Relaxed point defects in ZnAl2GeN4 (I-42m)

Each is one defect in a periodic cell, named by the atoms that it adds and removes. Nearby atoms may have rearranged, and its site needn't be the most stable one. Unless it was free, the lattice is the bulk crystal's, which may come from another functional.

One Ge vacancy (Al20Ge9N40Zn10, charge -4), relaxed in r2SCAN:
79
Lattice="-4.4615 0 8.7258 -8.923 4.4615 0 -6.6923 -6.6923 -4.3629" pbc="T T T"
Zn -15.62 -2.228 -4.306
N -7.899 -5.495 -3.214
N -9.979 -3.418 -3.23
Al -11.152 -4.467 -2.181
Al -6.662 -4.501 -2.16
Al -13.42 -2.203 -2.162
Al -8.932 -2.246 -2.19
Al -11.171 -0.009 -2.189
N -14.472 -1.092 -1.284
N -10.118 -5.649 -1.162
N -12.19 -3.284 -1.169
N -7.751 -3.272 -1.165
N -10.116 -1.199 -1.161
N -5.66 -1.196 -1.153
N -12.186 1.195 -1.157
N -7.741 1.165 -1.149
Zn -8.845 -4.551 0.023
Zn -13.456 -4.383 0.021
Ge -6.693 -2.267 -0.003
Ge -11.178 -2.237 0.004
Zn -13.469 -0.085 -0.03
Zn -8.925 -0.028 -0.016
Zn -4.468 -0.017 -0.004
Ge -11.154 2.223 0.009
Ge -6.691 2.224 0.001
N -10.119 -3.265 1.146
N -7.733 -1.196 1.143
N -3.315 -1.193 1.116
N -10.089 1.137 1.102
N -5.645 1.165 1.147
N -7.726 3.251 1.141
N -5.642 -3.274 1.162
N -12.196 -1.173 1.154
N -14.471 -3.377 1.265
N -16.763 -1.09 1.282
Al -13.425 -2.259 2.142
Al -11.15 -4.46 2.191
Al -17.812 -2.2 2.165
Al -8.925 -2.242 2.184
Al -4.451 -2.24 2.181
Al -15.649 -0.039 2.157
Al -11.156 0.012 2.172
Al -6.687 -0.01 2.187
Al -2.192 -0.034 2.212
Al -8.948 2.263 2.211
N -10.063 3.311 3.084
N -16.813 -3.444 3.218
N -12.305 -3.398 3.247
N -5.496 -1.05 3.224
N -14.419 -1.038 3.22
N -9.963 -1.027 3.209
N -12.341 1.04 3.222
N -7.863 1.028 3.201
N -10.011 -5.516 3.266
N -7.865 -3.364 3.256
Ge -13.379 -4.463 4.349
Zn -15.614 -2.241 4.307
Zn -11.066 2.316 4.343
Ge -8.924 -4.457 4.366
Zn -11.147 -2.216 4.358
Zn -6.688 -2.217 4.38
Ge -13.387 0.002 4.352
Ge -8.917 0.022 4.364
Ge -4.435 0.003 4.375
N -9.97 -3.365 5.482
N -16.754 -1.06 5.459
N -12.347 -1.044 5.515
N -7.869 -1.028 5.525
N -14.425 1.048 5.523
N -9.974 1.029 5.523
N -5.489 1.037 5.512
N -12.338 3.4 5.528
Al -8.92 -2.239 6.545
Al -11.153 -0.004 6.537
Al -8.89 2.267 6.508
Al -6.681 0.018 6.556
Al -13.377 2.235 6.551
N -5.637 -1.183 7.59
N -7.75 1.146 7.613

One Ge vacancy (Al20Ge9N40Zn10, charge -3, atomic moments summing to 0.7 μB), relaxed in r2SCAN:
79
Lattice="-4.4615 0 8.7258 -8.923 4.4615 0 -6.6923 -6.6923 -4.3629" pbc="T T T"
Zn -15.619 -2.23 -4.326
N -7.896 -5.496 -3.226
N -9.978 -3.42 -3.227
Al -11.153 -4.467 -2.179
Al -6.684 -4.486 -2.176
Al -13.414 -2.221 -2.172
Al -8.931 -2.245 -2.188
Al -11.166 -0.01 -2.185
N -14.477 -1.085 -1.294
N -10.112 -5.648 -1.158
N -12.197 -3.285 -1.162
N -7.75 -3.274 -1.158
N -10.115 -1.2 -1.156
N -12.195 1.185 -1.153
N -5.656 -1.195 -1.15
N -7.74 1.166 -1.147
Zn -8.846 -4.548 0.022
Zn -13.463 -4.382 0.023
Ge -6.691 -2.261 -0.001
Ge -11.172 -2.242 0.004
Zn -13.459 -0.078 -0.02
Zn -8.924 -0.027 -0.013
Zn -4.466 -0.014 -0.002
Ge -11.156 2.22 0.006
Ge -6.692 2.221 0.003
N -10.108 -3.276 1.143
N -7.732 -1.196 1.145
N -3.304 -1.191 1.123
N -10.093 1.143 1.11
N -5.645 1.166 1.15
N -7.73 3.254 1.137
N -5.636 -3.275 1.159
N -12.196 -1.176 1.151
N -14.498 -3.354 1.266
N -16.739 -1.101 1.282
Al -11.153 -4.461 2.184
Al -17.815 -2.221 2.171
Al -13.42 -2.242 2.154
Al -8.923 -2.241 2.184
Al -4.449 -2.237 2.184
Al -15.624 -0.027 2.172
Al -11.155 0.008 2.175
Al -6.688 -0.009 2.19
Al -2.198 -0.019 2.198
Al -8.937 2.25 2.196
N -10.052 3.32 3.076
N -9.998 -5.515 3.247
N -16.811 -3.442 3.227
N -12.313 -3.4 3.234
N -7.865 -3.378 3.248
N -5.498 -1.051 3.224
N -14.414 -1.032 3.232
N -9.965 -1.035 3.21
N -12.332 1.047 3.226
N -7.867 1.032 3.205
Ge -13.385 -4.461 4.345
Zn -15.613 -2.239 4.32
Zn -11.068 2.313 4.346
Ge -8.924 -4.46 4.362
Zn -11.151 -2.22 4.357
Zn -6.688 -2.22 4.378
Ge -13.379 0.008 4.363
Ge -8.92 0.016 4.364
Ge -4.443 0.006 4.372
N -9.97 -3.378 5.486
N -16.767 -1.058 5.472
N -12.342 -1.047 5.517
N -7.872 -1.035 5.522
N -14.426 1.049 5.525
N -9.977 1.032 5.518
N -5.501 1.044 5.507
N -12.338 3.404 5.522
Al -8.922 -2.239 6.545
Al -11.153 -0.005 6.54
Al -8.909 2.258 6.519
Al -6.687 0.015 6.552
Al -13.377 2.234 6.552
N -5.643 -1.186 7.586
N -7.753 1.154 7.602

One interstitial N atom (Al20Ge10N41Zn10, charge +1, atomic moments summing to 1.5 μB), loosely relaxed in r2SCAN:
81
Lattice="-4.4615 0 8.7258 -8.923 4.4615 0 -6.6923 -6.6923 -4.3629" pbc="T T T"
N -9.981 -3.433 -3.251
N -7.859 -5.502 -3.244
Al -11.163 -4.49 -2.231
Al -6.681 -4.465 -2.213
Al -8.945 -2.306 -2.165
Al -13.389 -2.246 -2.218
Al -11.222 -0.016 -2.132
N -10.105 -5.65 -1.181
N -12.212 -3.316 -1.202
N -7.752 -3.325 -1.165
N -14.56 -1.19 -1.182
N -10.121 -1.217 -1.169
N -5.653 -1.188 -1.172
N -12.233 1.197 -1.131
Ge -11.158 -2.303 -0.056
Ge -6.732 -2.237 -0.061
Zn -8.884 -0.015 -0.099
Zn -4.469 0.047 -0.089
Ge -11.14 2.261 -0.053
Zn -8.92 -4.496 -0.013
Ge -15.596 -2.216 -0.025
Zn -13.403 -0.012 -0.021
Ge -6.697 2.233 -0.039
N -10.032 1.2 1.032
N -14.555 -3.264 1.122
N -10.099 -3.3 1.119
N -5.684 -3.272 1.082
N -16.644 -1.184 1.135
N -12.193 -1.233 1.068
N -7.752 -1.189 1.108
N -3.259 -1.104 1.051
N -5.657 1.169 1.098
N -7.741 3.281 1.103
Al -4.562 -2.073 1.939
Al -10.987 -0.115 1.924
Al -6.715 0.009 2.142
Al -2.22 0.019 2.145
Al -8.913 2.237 2.138
Al -11.155 -4.468 2.158
Al -8.911 -2.257 2.152
Al -17.841 -2.194 2.187
Al -13.363 -2.229 2.158
Al -15.61 0.016 2.161
N -12.272 1.087 2.581
N -9.968 -5.488 3.207
N -16.795 -3.41 3.185
N -12.329 -3.409 3.193
N -7.867 -3.416 3.202
N -14.408 -1.025 3.204
N -9.969 -1.047 3.175
N -5.508 -1.047 3.176
N -7.884 1.05 3.181
N -9.967 3.417 3.188
N -12.34 1.105 3.879
Zn -11.152 -6.683 4.33
Ge -13.368 -4.462 4.337
Zn -15.635 -2.25 4.349
Zn -11.155 -2.231 4.332
Zn -6.689 -2.234 4.338
Ge -8.913 0.001 4.329
Ge -4.46 0.013 4.331
Zn -6.702 2.228 4.332
Ge -8.922 -4.452 4.353
Ge -13.553 -0.155 4.586
Zn -10.99 2.402 4.553
N -9.967 -3.402 5.488
N -16.802 -1.052 5.492
N -7.874 -1.049 5.476
N -9.925 1.035 5.516
N -5.512 1.056 5.468
N -12.349 3.467 5.523
N -12.341 -1.126 5.568
N -14.518 1.045 5.587
Al -8.925 -2.224 6.521
Al -11.142 -0.006 6.522
Al -6.691 0.012 6.501
Al -8.889 2.246 6.534
Al -13.393 2.251 6.53
N -5.644 -1.157 7.537
N -12.189 1.194 7.517
N -7.715 1.201 7.542

One interstitial N atom (Al20Ge10N41Zn10, charge +3), loosely relaxed in r2SCAN:
81
Lattice="-4.4615 0 8.7258 -8.923 4.4615 0 -6.6923 -6.6923 -4.3629" pbc="T T T"
N -7.856 -5.539 -3.216
N -9.96 -3.422 -3.236
Al -11.139 -4.533 -2.265
Al -8.866 -2.238 -2.255
Al -6.694 -4.462 -2.223
Al -13.356 -2.204 -2.219
Al -11.134 0.02 -2.216
N -10.094 -5.642 -1.16
N -12.198 -3.332 -1.206
N -7.735 -3.277 -1.165
N -14.547 -1.181 -1.154
N -10.064 -1.175 -1.18
N -5.641 -1.186 -1.171
N -12.159 1.219 -1.172
Ge -10.896 -2.501 -0.269
Zn -13.596 0.264 -0.257
Zn -8.862 -4.516 -0.048
Ge -15.609 -2.22 -0.001
Ge -6.719 -2.19 -0.027
Zn -8.892 0.029 -0.013
Zn -4.454 -0.024 -0.031
Ge -6.683 2.233 -0.027
Ge -11.117 2.283 -0.017
N -14.598 -3.322 1.126
N -5.656 -3.244 1.14
N -12.323 -1.579 1.134
N -16.647 -1.172 1.143
N -7.745 -1.165 1.132
N -3.265 -1.184 1.135
N -12.183 -0.428 1.125
N -5.644 1.16 1.097
N -10.012 1.276 1.119
N -7.686 3.316 1.119
N -10.103 -3.267 1.164
Al -11.155 -4.488 2.195
Al -17.835 -2.218 2.183
Al -8.897 -2.193 2.185
Al -4.47 -2.181 2.169
Al -15.623 0.021 2.177
Al -6.684 0.012 2.163
Al -2.218 -0.013 2.178
Al -8.829 2.309 2.173
Al -13.621 -2.465 2.405
Al -10.884 0.359 2.426
N -9.95 -5.493 3.21
N -16.784 -3.411 3.2
N -12.324 -3.443 3.246
N -7.872 -3.391 3.204
N -14.425 -1.03 3.209
N -9.955 -1.011 3.211
N -5.508 -1.024 3.205
N -12.346 1.102 3.237
N -7.86 1.064 3.203
N -9.943 3.423 3.212
Ge -8.91 -4.441 4.349
Zn -20.047 -2.226 4.341
Zn -6.67 -2.22 4.343
Ge -13.378 -4.521 4.387
Zn -15.645 -2.24 4.382
Zn -11.135 -2.215 4.351
Ge -13.378 0.01 4.369
Ge -8.864 0.016 4.378
Ge -4.457 0.01 4.351
Zn -6.684 2.209 4.365
Zn -11.115 2.311 4.426
N -9.96 -3.404 5.499
N -16.776 -1.022 5.497
N -12.314 -1.039 5.474
N -7.838 -1.039 5.496
N -9.973 1.035 5.482
N -14.417 1.059 5.493
N -5.493 1.063 5.496
N -12.329 3.438 5.502
Al -8.915 -2.192 6.495
Al -11.151 0.004 6.53
Al -6.666 0.01 6.531
Al -13.371 2.244 6.529
Al -8.955 2.185 6.545
N -5.62 -1.162 7.559
N -12.192 1.192 7.554
N -7.731 1.179 7.567

One interstitial N atom (Al20Ge10N41Zn10, charge -1), loosely relaxed in r2SCAN:
81
Lattice="-4.4615 0 8.7258 -8.923 4.4615 0 -6.6923 -6.6923 -4.3629" pbc="T T T"
N -7.868 -5.539 -3.207
N -9.972 -3.469 -3.21
Al -11.141 -4.509 -2.174
Al -6.686 -4.481 -2.178
Al -13.366 -2.285 -2.19
Al -8.94 -2.253 -2.224
Al -11.13 -0.018 -2.209
N -7.767 -3.288 -1.2
N -14.563 -1.242 -1.195
N -10.104 -1.212 -1.17
N -5.646 -1.152 -1.204
N -12.16 1.188 -1.204
N -10.081 -5.663 -1.129
N -12.174 -3.317 -1.141
Zn -13.206 -0.177 -0.188
Ge -6.854 -2.072 -0.117
Zn -8.87 -4.487 0.009
Ge -11.093 -2.29 0.008
Ge -15.587 -2.234 0.014
Zn -4.462 -0.03 0.001
Zn -9.003 0.066 -0.043
Ge -11.174 2.226 0.004
Ge -6.682 2.196 -0.002
Zn -8.912 4.437 0.011
N -7.874 -1.055 1.107
N -5.636 1.149 1.148
N -7.73 3.237 1.143
N -14.538 -3.279 1.161
N -10.043 -3.328 1.158
N -12.107 -1.271 1.163
N -16.619 -1.187 1.169
N -3.295 -1.201 1.156
N -10.136 1.196 1.16
N -6.114 -2.805 1.321
N -13.973 0.598 1.325
Al -11.126 -4.472 2.204
Al -4.46 -2.307 2.199
Al -17.813 -2.227 2.203
Al -13.364 -2.222 2.205
Al -8.875 -2.247 2.189
Al -15.526 -0.002 2.202
Al -11.155 -0.011 2.204
Al -6.684 -0.045 2.18
Al -2.228 -0.03 2.192
Al -8.919 2.211 2.191
N -9.956 -5.529 3.243
N -16.785 -3.437 3.229
N -12.317 -3.434 3.236
N -9.949 -1.066 3.236
N -7.855 1.039 3.227
N -9.95 3.408 3.231
N -7.864 -3.45 3.271
N -14.425 -1.129 3.331
N -5.478 -1.044 3.266
N -12.253 1.052 3.327
Ge -13.369 -4.489 4.37
Ge -8.914 -4.479 4.392
Zn -15.617 -2.277 4.402
Zn -11.136 -2.241 4.374
Zn -6.673 -2.243 4.368
Ge -13.354 -0.018 4.38
Ge -8.903 -0.007 4.368
Ge -4.443 0.001 4.39
Zn -11.118 2.249 4.41
Zn -6.677 2.216 4.378
N -9.97 -3.434 5.53
N -16.795 -1.081 5.528
N -12.317 -1.068 5.528
N -7.859 -1.053 5.517
N -14.405 1.039 5.517
N -9.926 1.058 5.518
N -5.491 1.051 5.537
N -12.312 3.431 5.543
Al -8.922 -2.237 6.535
Al -11.142 0.025 6.503
Al -13.377 2.237 6.543
Al -6.68 -0.007 6.55
Al -8.893 2.229 6.556
N -5.642 -1.191 7.589
N -12.195 1.184 7.557
N -7.727 1.167 7.587

One interstitial N atom (Al20Ge10N41Zn10, charge -3), loosely relaxed in r2SCAN:
81
Lattice="-4.4615 0 8.7258 -8.923 4.4615 0 -6.6923 -6.6923 -4.3629" pbc="T T T"
N -7.832 -5.494 -3.189
N -9.979 -3.443 -3.218
Al -11.152 -4.495 -2.184
Al -6.685 -4.434 -2.173
Al -8.938 -2.252 -2.182
Al -13.349 -2.226 -2.174
Al -11.149 -0.001 -2.229
N -12.152 1.271 -1.492
N -12.184 -3.309 -1.166
N -7.765 -3.285 -1.157
N -10.12 -1.206 -1.156
N -5.668 -1.186 -1.155
N -10.093 -5.619 -1.104
N -14.565 -1.188 -1.15
Zn -13.406 -0.007 -0.087
Zn -13.361 -4.457 0.023
Zn -8.877 -4.482 0.028
Ge -11.128 -2.296 0.018
Ge -15.599 -2.225 0.031
Ge -6.748 -2.218 0.013
Zn -8.929 0.023 -0.026
Zn -4.475 0.007 -0.015
Ge -6.708 2.23 0.003
Zn -8.958 4.426 -0.009
Ge -11.266 2.14 0.065
N -12.347 1.034 0.98
N -7.78 -1.134 1.14
N -3.251 -0.944 1.144
N -5.663 1.186 1.142
N -9.876 1.251 1.13
N -7.699 3.329 1.144
N -14.579 -3.3 1.163
N -10.035 -3.33 1.159
N -5.907 -3.246 1.213
N -12.154 -1.454 1.214
N -16.664 -1.219 1.187
Al -4.354 -2.335 2.061
Al -11.244 0.113 2.05
Al -11.142 -4.467 2.191
Al -13.384 -2.283 2.212
Al -17.863 -2.238 2.206
Al -8.924 -2.209 2.193
Al -15.66 0.001 2.231
Al -6.688 -0.013 2.184
Al -2.203 0.044 2.209
Al -8.859 2.273 2.187
N -9.973 -5.516 3.239
N -16.8 -3.426 3.219
N -14.419 -1.052 3.23
N -5.483 -1.068 3.191
N -9.996 -1.002 3.176
N -7.831 1.082 3.231
N -9.941 3.436 3.242
N -12.339 -3.461 3.252
N -7.912 -3.408 3.275
N -12.278 1.075 3.433
Zn -11.163 -2.197 4.31
Ge -8.941 0.038 4.313
Ge -13.374 -4.502 4.385
Ge -8.946 -4.458 4.398
Zn -15.605 -2.247 4.351
Zn -6.672 -2.229 4.374
Ge -13.348 0.002 4.395
Ge -4.466 -0.017 4.352
Zn -11.133 2.273 4.426
N -10.022 -3.394 5.486
N -16.79 -1.08 5.484
N -12.336 -1.093 5.538
N -7.888 -0.984 5.452
N -14.408 1.03 5.507
N -9.954 1.048 5.526
N -5.5 1.046 5.518
N -12.351 3.438 5.541
Al -8.938 -2.189 6.464
Al -11.158 -0.002 6.53
Al -6.696 -0.019 6.548
Al -13.42 2.236 6.557
Al -8.924 2.216 6.553
N -12.185 1.199 7.545
N -5.669 -1.189 7.585
N -7.734 1.193 7.568

One interstitial N atom (Al20Ge10N41Zn10, charge +2, atomic moments summing to 0.7 μB), loosely relaxed in r2SCAN:
81
Lattice="-4.4615 0 8.7258 -8.923 4.4615 0 -6.6923 -6.6923 -4.3629" pbc="T T T"
N -7.856 -5.529 -3.222
N -9.955 -3.42 -3.236
Al -11.133 -4.523 -2.255
Al -6.693 -4.459 -2.218
Al -13.353 -2.214 -2.218
Al -8.885 -2.235 -2.229
Al -11.133 0.014 -2.211
N -10.088 -5.647 -1.162
N -12.195 -3.343 -1.224
N -7.73 -3.277 -1.162
N -14.542 -1.177 -1.156
N -10.087 -1.187 -1.163
N -5.641 -1.181 -1.168
N -12.167 1.219 -1.182
Ge -10.973 -2.465 -0.201
Zn -13.579 0.253 -0.232
Zn -8.865 -4.508 -0.033
Ge -15.604 -2.22 0.001
Ge -6.716 -2.19 -0.023
Zn -8.906 0.024 -0.01
Zn -4.451 -0.022 -0.026
Ge -6.679 2.23 -0.025
Ge -11.127 2.274 -0.014
N -12.301 -1.65 1.046
N -14.604 -3.329 1.126
N -5.658 -3.236 1.144
N -16.635 -1.175 1.149
N -7.745 -1.163 1.135
N -3.263 -1.18 1.139
N -12.202 -0.451 1.12
N -5.64 1.161 1.103
N -10.015 1.283 1.125
N -7.691 3.311 1.118
N -10.072 -3.297 1.15
Al -11.143 -4.483 2.188
Al -17.829 -2.215 2.186
Al -8.906 -2.202 2.178
Al -4.458 -2.188 2.181
Al -15.611 0.02 2.179
Al -6.684 0.012 2.167
Al -2.212 -0.007 2.178
Al -8.841 2.305 2.172
Al -13.561 -2.423 2.328
Al -10.941 0.337 2.381
N -9.948 -5.495 3.215
N -16.782 -3.41 3.207
N -12.322 -3.438 3.235
N -7.866 -3.391 3.207
N -14.404 -1.032 3.199
N -9.972 -1.006 3.196
N -5.506 -1.025 3.208
N -7.864 1.064 3.202
N -9.939 3.43 3.215
N -12.331 1.13 3.276
Ge -8.907 -4.442 4.35
Zn -20.051 -2.226 4.341
Zn -11.142 -2.213 4.35
Zn -6.672 -2.219 4.348
Ge -13.377 -4.503 4.375
Zn -15.623 -2.23 4.371
Ge -13.368 0.015 4.369
Ge -8.882 0.017 4.367
Ge -4.451 0.013 4.351
Zn -6.684 2.211 4.357
Zn -11.122 2.311 4.423
N -9.958 -3.403 5.497
N -16.775 -1.026 5.496
N -12.32 -1.043 5.487
N -7.849 -1.033 5.491
N -9.969 1.038 5.492
N -14.417 1.058 5.499
N -5.493 1.061 5.497
N -12.328 3.448 5.515
Al -8.917 -2.191 6.499
Al -11.151 0.005 6.532
Al -6.672 0.012 6.53
Al -13.37 2.247 6.532
Al -8.946 2.193 6.547
N -5.63 -1.166 7.561
N -12.195 1.191 7.559
N -7.73 1.177 7.569

One interstitial Zn atom (Al20Ge10N40Zn11, charge +1, atomic moments summing to 0.7 μB), loosely relaxed in r2SCAN:
81
Lattice="-4.4615 0 8.7258 -8.923 4.4615 0 -6.6923 -6.6923 -4.3629" pbc="T T T"
N -7.902 -5.535 -3.216
N -9.975 -3.414 -3.219
Al -11.151 -4.473 -2.18
Al -6.753 -4.467 -2.218
Al -13.368 -2.296 -2.223
Al -8.925 -2.242 -2.181
Al -11.103 -0.007 -2.22
N -14.638 -1.27 -1.276
N -12.133 1.251 -1.267
N -7.742 1.18 -1.16
N -10.103 -5.646 -1.142
N -12.186 -3.285 -1.136
N -7.742 -3.278 -1.143
N -10.102 -1.189 -1.147
N -5.655 -1.18 -1.142
Zn -13.398 0 -0.597
Zn -13.366 -4.468 0.008
Zn -8.91 -4.48 -0.009
Ge -11.096 -2.28 0.008
Ge -15.605 -2.237 0.014
Ge -6.744 -2.183 0.004
Zn -8.929 0.017 -0.014
Zn -4.474 0.008 -0.003
Ge -11.161 2.233 0.011
Ge -6.691 2.208 -0.009
Zn -8.921 4.447 0.015
N -3.285 -1.168 1.146
N -10.095 1.196 1.145
N -5.645 1.18 1.149
N -7.733 3.248 1.129
N -14.565 -3.303 1.151
N -10.051 -3.321 1.161
N -16.671 -1.201 1.153
N -7.783 -1.14 1.155
N -5.819 -3.107 1.326
N -12.017 -1.359 1.335
Zn -13.385 -0.008 1.596
Al -11.119 -4.477 2.213
Al -13.353 -2.393 2.228
Al -17.853 -2.249 2.191
Al -8.915 -2.229 2.205
Al -4.496 -2.068 2.23
Al -15.769 0.016 2.231
Al -10.992 -0.019 2.226
Al -6.714 0.029 2.19
Al -2.23 -0.005 2.197
Al -8.917 2.245 2.184
N -9.956 -5.532 3.247
N -16.798 -3.424 3.217
N -14.405 -1.032 3.174
N -12.359 1.027 3.158
N -7.877 1.078 3.228
N -9.972 3.41 3.232
N -12.311 -3.481 3.281
N -7.923 -3.403 3.294
N -9.909 -1.054 3.287
N -5.538 -0.973 3.276
Ge -13.407 -4.499 4.384
Ge -8.948 -4.476 4.41
Zn -15.627 -2.257 4.36
Zn -11.145 -2.238 4.369
Zn -6.7 -2.21 4.383
Ge -13.366 -0.003 4.402
Ge -8.887 0.033 4.393
Ge -4.457 0.043 4.4
Zn -11.149 2.247 4.369
N -9.981 -3.418 5.549
N -16.781 -1.061 5.52
N -12.329 -1.061 5.512
N -7.854 -1.009 5.525
N -14.409 1.058 5.495
N -9.988 1.05 5.507
N -5.498 1.07 5.547
N -12.34 3.411 5.508
Al -8.929 -2.172 6.507
Al -11.157 0.002 6.544
Al -8.937 2.217 6.545
Al -6.677 0.013 6.569
Al -13.384 2.242 6.554
N -5.644 -1.184 7.598
N -7.756 1.18 7.581

One interstitial Ge atom (Al20Ge11N40Zn10, charge +4), relaxed in r2SCAN:
81
Lattice="-4.4615 0 8.7258 -8.923 4.4615 0 -6.6923 -6.6923 -4.3629" pbc="T T T"
Zn -15.61 -2.234 -4.34
N -7.874 -5.526 -3.195
N -9.945 -3.409 -3.177
Al -6.865 -4.411 -2.169
Al -13.317 -2.412 -2.182
Al -8.906 -2.221 -2.157
Al -10.939 -0.032 -2.183
Al -11.113 -4.479 -2.147
Zn -13.354 0.022 -2.094
N -10.084 -5.637 -1.093
N -12.16 -3.298 -1.087
N -7.753 -3.25 -1.076
N -10.06 -1.185 -1.079
N -5.662 -1.127 -1.09
N -7.743 1.203 -1.11
N -14.486 -1.104 -0.974
N -12.248 1.143 -0.971
Ge -11.113 -2.246 0.015
Ge -6.705 -2.178 0.017
Ge -6.672 2.225 0.018
Zn -8.944 -4.453 0.063
Ge -15.644 -2.268 0.109
Zn -8.872 0.024 0.056
Zn -4.446 0.042 0.058
Ge -11.09 2.295 0.108
Ge -13.362 0.019 0.279
N -14.546 -3.28 1.192
N -5.583 -3.298 1.17
N -10.116 -3.239 1.204
N -16.658 -1.163 1.192
N -7.698 -1.178 1.196
N -3.269 -1.161 1.195
N -12.225 -1.131 1.176
N -10.077 1.189 1.191
N -5.63 1.208 1.186
N -7.746 3.276 1.159
Al -11.174 -4.453 2.192
Al -17.845 -2.253 2.197
Al -8.912 -2.187 2.201
Al -15.624 -0.015 2.244
Al -6.665 0.027 2.225
Al -2.224 0.016 2.239
Al -8.895 2.238 2.227
Al -13.4 -2.267 2.265
Al -4.416 -2.164 2.275
Al -11.089 0.048 2.267
N -9.993 -5.526 3.203
N -16.787 -3.407 3.245
N -7.841 -3.371 3.211
N -14.411 -1.026 3.244
N -12.315 1.066 3.24
N -7.857 1.064 3.248
N -9.923 3.452 3.246
N -12.322 -3.409 3.259
N -9.952 -1.037 3.257
N -5.502 -1.031 3.256
Ge -8.925 -4.45 4.204
Zn -15.551 -2.289 4.34
Zn -11.197 -2.165 4.347
Ge -13.386 -4.465 4.387
Zn -6.674 -2.198 4.393
Ge -13.353 0.022 4.384
Ge -8.904 0.037 4.386
Ge -4.451 0.013 4.405
Zn -11.13 2.249 4.405
Zn -6.683 2.213 4.411
N -9.991 -3.376 5.499
N -16.751 -1.062 5.488
N -12.333 -1.028 5.544
N -7.843 -1.017 5.527
N -14.4 1.086 5.519
N -9.96 1.054 5.536
N -5.502 1.054 5.541
N -12.324 3.416 5.528
Al -8.965 -2.014 6.547
Al -11.17 0.048 6.569
Al -6.674 0.024 6.578
Al -8.917 2.217 6.585
Al -13.359 2.257 6.575
N -5.66 -1.198 7.606
N -7.73 1.185 7.615

One interstitial Ge atom (Al20Ge11N40Zn10, charge +2), loosely relaxed in r2SCAN:
81
Lattice="-4.4615 0 8.7258 -8.923 4.4615 0 -6.6923 -6.6923 -4.3629" pbc="T T T"
N -7.916 -5.532 -3.227
N -9.971 -3.41 -3.183
N -12.355 -1.028 -3.131
Al -10.972 0.017 -2.269
Al -11.14 -4.473 -2.155
Al -6.839 -4.474 -2.197
Al -13.387 -2.376 -2.203
Al -8.919 -2.231 -2.159
Zn -13.36 0.03 -1.49
N -12.018 1.361 -1.459
N -14.658 -1.278 -1.235
N -10.092 -5.631 -1.11
N -12.19 -3.289 -1.113
N -7.75 -3.274 -1.108
N -10.096 -1.17 -1.118
N -5.632 -1.176 -1.123
N -7.732 1.18 -1.147
Zn -13.375 -4.462 0.039
Zn -8.927 -4.458 0.045
Ge -11.134 -2.247 0.013
Ge -6.699 -2.216 0.012
Zn -8.882 0.006 0.015
Zn -4.454 0.025 0.02
Ge -11.153 2.227 0.035
Ge -6.683 2.208 -0.004
Zn -8.928 4.457 0.009
Ge -15.631 -2.245 0.053
Ge -12.995 0.385 0.791
N -7.747 3.25 1.114
N -14.57 -3.285 1.173
N -10.091 -3.256 1.183
N -16.664 -1.18 1.181
N -7.716 -1.178 1.174
N -3.28 -1.145 1.164
N -10.054 1.176 1.154
N -5.633 1.194 1.162
N -5.739 -3.253 1.297
N -12.174 -1.287 1.292
Al -11.144 -4.44 2.22
Al -17.848 -2.23 2.211
Al -8.892 -2.226 2.215
Al -6.685 0.033 2.202
Al -2.234 0.009 2.214
Al -8.913 2.255 2.186
Al -13.413 -2.305 2.268
Al -4.447 -2.103 2.288
Al -15.672 -0.033 2.274
Al -11.016 0.005 2.266
N -9.967 -5.503 3.247
N -16.796 -3.402 3.244
N -12.313 1.041 3.196
N -7.863 1.098 3.214
N -9.966 3.422 3.236
N -12.326 -3.432 3.285
N -7.881 -3.406 3.288
N -14.432 -1.058 3.255
N -9.915 -1.059 3.286
N -5.516 -0.983 3.274
Ge -13.415 -4.473 4.383
Ge -8.935 -4.464 4.373
Zn -15.615 -2.258 4.399
Zn -11.151 -2.229 4.385
Zn -6.676 -2.2 4.392
Ge -13.33 -0.016 4.357
Ge -4.452 0.047 4.415
Ge -8.889 0.075 4.368
Zn -11.144 2.262 4.394
N -14.334 1.079 5.449
N -12.318 -1.063 5.529
N -7.826 -0.942 5.473
N -9.982 1.061 5.52
N -12.326 3.433 5.527
N -9.953 -3.437 5.607
N -5.49 1.087 5.554
Al -8.9 -2.046 6.457
Al -11.154 0.01 6.555
Al -6.662 0.031 6.577
Al -8.937 2.231 6.565
Al -13.365 2.254 6.56
N -5.636 -1.178 7.606
N -7.751 1.194 7.588
